Relaxed structures from a DFT study of SiOC(CH3)(CHC(CH3)(O)) adsorbed on Mo(321)

They can include metastable forms and reference structures, such as a clean host or a free molecule. Learned potentials proposed many of the starting structures, and made any amorphous part.

A slab (C5H7Mo66O2Si), relaxed in rev-vdW-DF2 with the first 30 atoms held:
81
Lattice="9.9571 0 0 -1.9914 11.1768 0 0 0 25" pbc="T T F"
Mo 0 0 6
Mo 7.966 1.863 6
Mo 5.974 3.726 6
Mo 3.983 5.588 6
Mo 1.991 7.451 6
Mo 0 9.314 6
Mo 2.987 0.532 6.841
Mo 0.996 2.395 6.841
Mo 8.961 4.258 6.841
Mo 6.97 6.121 6.841
Mo 4.978 7.983 6.841
Mo 2.987 9.846 6.841
Mo 5.974 1.065 7.683
Mo 3.983 2.927 7.683
Mo 1.991 4.79 7.683
Mo 0 6.653 7.683
Mo 7.966 8.516 7.683
Mo 5.974 10.379 7.683
Mo 8.961 1.597 8.525
Mo 6.97 3.46 8.525
Mo 4.978 5.322 8.525
Mo 2.987 7.185 8.525
Mo 0.996 9.048 8.525
Mo -0.996 10.911 8.525
Mo 3.983 0.266 9.366
Mo 1.991 2.129 9.366
Mo 0 3.992 9.366
Mo 7.966 5.854 9.366
Mo 5.974 7.717 9.366
Mo 3.983 9.58 9.366
Mo 6.992 0.797 10.217
Mo 5 2.662 10.213
Mo 3 4.515 10.225
Mo 1.011 6.376 10.221
Mo -0.977 8.246 10.213
Mo 6.986 10.114 10.202
Mo 0.049 1.311 11.076
Mo 8.014 3.179 11.07
Mo 6.009 5.027 11.065
Mo 4.022 6.889 11.055
Mo 2.032 8.761 11.067
Mo 0.037 10.621 11.058
Mo 5.024 0.003 11.895
Mo 3.02 1.839 11.917
Mo 1.019 3.715 11.946
Mo -0.986 5.582 11.89
Mo 6.98 7.431 11.859
Mo 4.997 9.302 11.899
Mo 7.942 9.83 12.714
Mo 7.974 0.547 12.753
Mo 5.984 2.393 12.776
Mo 3.987 4.23 12.776
Mo 2.005 6.104 12.767
Mo 0.015 7.952 12.77
Mo 0.976 1.092 13.544
Mo 8.933 2.963 13.462
Mo 6.978 4.805 13.48
Mo 4.992 6.679 13.46
Mo 2.997 8.516 13.455
Mo 0.996 10.379 13.532
Mo 3.966 1.583 14.243
Mo 5.949 9.079 14.209
Mo 3.978 10.902 14.216
Mo 1.972 3.391 14.313
Mo 7.998 7.134 14.312
Mo 0.03 5.439 14.388
Si -0.829 9.435 14.919
O 1.061 4.427 16.027
H 3.65 5.108 15.97
O -1.311 8.059 16.132
C 1.585 5.658 16.286
C -0.725 6.744 16.276
C 0.743 6.761 16.284
H 1.225 7.744 16.284
H 3.401 6.784 16.542
C 3.037 5.75 16.623
H 7.427 5.963 17.173
H 8.871 4.945 17.403
C 8.51 5.982 17.366
H 3.175 5.408 17.664
H 8.69 6.457 18.347

A slab (C5H7Mo66O2Si), relaxed in rev-vdW-DF2 with the first 30 atoms held:
81
Lattice="9.9571 0 0 -1.9914 11.1768 0 0 0 25" pbc="T T F"
Mo 0 0 6
Mo 7.966 1.863 6
Mo 5.974 3.726 6
Mo 3.983 5.588 6
Mo 1.991 7.451 6
Mo 0 9.314 6
Mo 2.987 0.532 6.841
Mo 0.996 2.395 6.841
Mo 8.961 4.258 6.841
Mo 6.97 6.121 6.841
Mo 4.978 7.983 6.841
Mo 2.987 9.846 6.841
Mo 5.974 1.065 7.683
Mo 3.983 2.927 7.683
Mo 1.991 4.79 7.683
Mo 0 6.653 7.683
Mo 7.966 8.516 7.683
Mo 5.974 10.379 7.683
Mo 8.961 1.597 8.525
Mo 6.97 3.46 8.525
Mo 4.978 5.322 8.525
Mo 2.987 7.185 8.525
Mo 0.996 9.048 8.525
Mo -0.996 10.911 8.525
Mo 3.983 0.266 9.366
Mo 1.991 2.129 9.366
Mo 0 3.992 9.366
Mo 7.966 5.854 9.366
Mo 5.974 7.717 9.366
Mo 3.983 9.58 9.366
Mo 6.99 0.8 10.219
Mo 4.993 2.655 10.227
Mo 3.001 4.509 10.225
Mo 1.004 6.38 10.188
Mo -0.973 8.251 10.214
Mo 6.991 10.118 10.21
Mo 0.04 1.312 11.072
Mo 8.004 3.175 11.068
Mo 6.008 5.03 11.069
Mo 4.02 6.891 11.05
Mo 2.032 8.75 11.071
Mo 0.048 10.63 11.066
Mo 3.017 1.856 11.945
Mo 1.003 3.725 11.898
Mo -0.996 5.588 11.872
Mo 7.012 7.458 11.871
Mo 5.015 9.293 11.914
Mo 3.027 11.141 11.9
Mo 1.944 6.089 12.714
Mo 0 7.97 12.745
Mo 7.991 0.528 12.768
Mo 5.983 2.362 12.795
Mo 3.997 4.233 12.805
Mo 7.99 9.84 12.763
Mo 0.974 1.087 13.466
Mo 8.96 2.999 13.481
Mo 6.98 4.81 13.472
Mo 4.984 6.661 13.508
Mo 2.959 8.493 13.546
Mo 0.994 10.396 13.476
Mo 7.913 7.197 14.174
Mo 5.947 9.035 14.235
Mo 3.973 10.863 14.228
Mo 4.02 1.523 14.295
Mo 0.069 5.325 14.349
Mo 1.865 3.409 14.435
Si 3.138 5.876 14.897
O 3.359 2.7 15.931
H -0.226 6.392 16.059
C 1.341 4.756 16.341
H 2.401 0.219 16.447
O 2.594 5.442 16.455
C 2.215 2.36 16.578
C 1.253 3.353 16.749
C 0.205 5.629 16.823
C 2.097 0.992 17.172
H 0.291 3.029 17.152
H -0.649 5.06 17.21
H 1.068 0.786 17.497
H 0.587 6.324 17.587
H 2.767 0.918 18.045

A slab (C5H7Mo66O2Si), relaxed in rev-vdW-DF2 with the first 30 atoms held:
81
Lattice="9.9571 0 0 -1.9914 11.1768 0 0 0 25" pbc="T T F"
Mo 0 0 6
Mo 7.966 1.863 6
Mo 5.974 3.726 6
Mo 3.983 5.588 6
Mo 1.991 7.451 6
Mo 0 9.314 6
Mo 2.987 0.532 6.841
Mo 0.996 2.395 6.841
Mo 8.961 4.258 6.841
Mo 6.97 6.121 6.841
Mo 4.978 7.983 6.841
Mo 2.987 9.846 6.841
Mo 5.974 1.065 7.683
Mo 3.983 2.927 7.683
Mo 1.991 4.79 7.683
Mo 0 6.653 7.683
Mo 7.966 8.516 7.683
Mo 5.974 10.379 7.683
Mo 8.961 1.597 8.525
Mo 6.97 3.46 8.525
Mo 4.978 5.322 8.525
Mo 2.987 7.185 8.525
Mo 0.996 9.048 8.525
Mo -0.996 10.911 8.525
Mo 3.983 0.266 9.366
Mo 1.991 2.129 9.366
Mo 0 3.992 9.366
Mo 7.966 5.854 9.366
Mo 5.974 7.717 9.366
Mo 3.983 9.58 9.366
Mo 6.985 0.784 10.235
Mo 5.003 2.655 10.208
Mo 2.995 4.525 10.177
Mo 1.006 6.387 10.222
Mo -0.983 8.253 10.218
Mo 6.991 10.109 10.222
Mo 4.01 6.916 11.031
Mo 2.022 8.768 11.029
Mo 0.046 1.31 11.072
Mo 8.001 3.167 11.073
Mo 6.009 5.046 11.074
Mo 0.045 10.626 11.08
Mo 3.034 1.856 11.893
Mo 1.017 3.707 11.882
Mo -0.948 5.57 11.889
Mo 7.017 7.418 11.915
Mo 5.005 9.278 11.939
Mo 3.001 11.161 11.895
Mo 3.955 4.279 12.637
Mo 1.999 6.128 12.717
Mo 7.972 0.492 12.799
Mo 6.023 2.351 12.82
Mo 0.032 7.99 12.763
Mo 8.004 9.845 12.775
Mo 1.007 1.122 13.499
Mo 8.964 2.93 13.49
Mo 6.961 4.765 13.53
Mo 3.009 8.542 13.529
Mo 0.99 10.424 13.462
Mo 4.973 6.646 13.669
Mo 2.025 3.484 14.249
Mo 0.005 5.275 14.188
Mo 7.963 7.168 14.228
Mo 4.031 1.651 14.276
Mo 6.041 9.022 14.256
Mo 3.935 10.889 14.36
Si 4.828 4.083 14.975
C 3.642 7.413 15.614
H 2.679 6.908 15.766
C 3.544 8.873 15.816
C 4.785 6.541 15.921
O 4.749 9.629 15.87
O 4.398 5.195 16.219
H 1.573 8.831 16.696
H 6.735 6.294 16.792
H 6.171 8.003 16.797
H 2.379 10.415 16.81
C 5.857 6.954 16.904
C 2.541 9.326 16.858
H 5.478 6.823 17.934
H 2.908 9.076 17.87
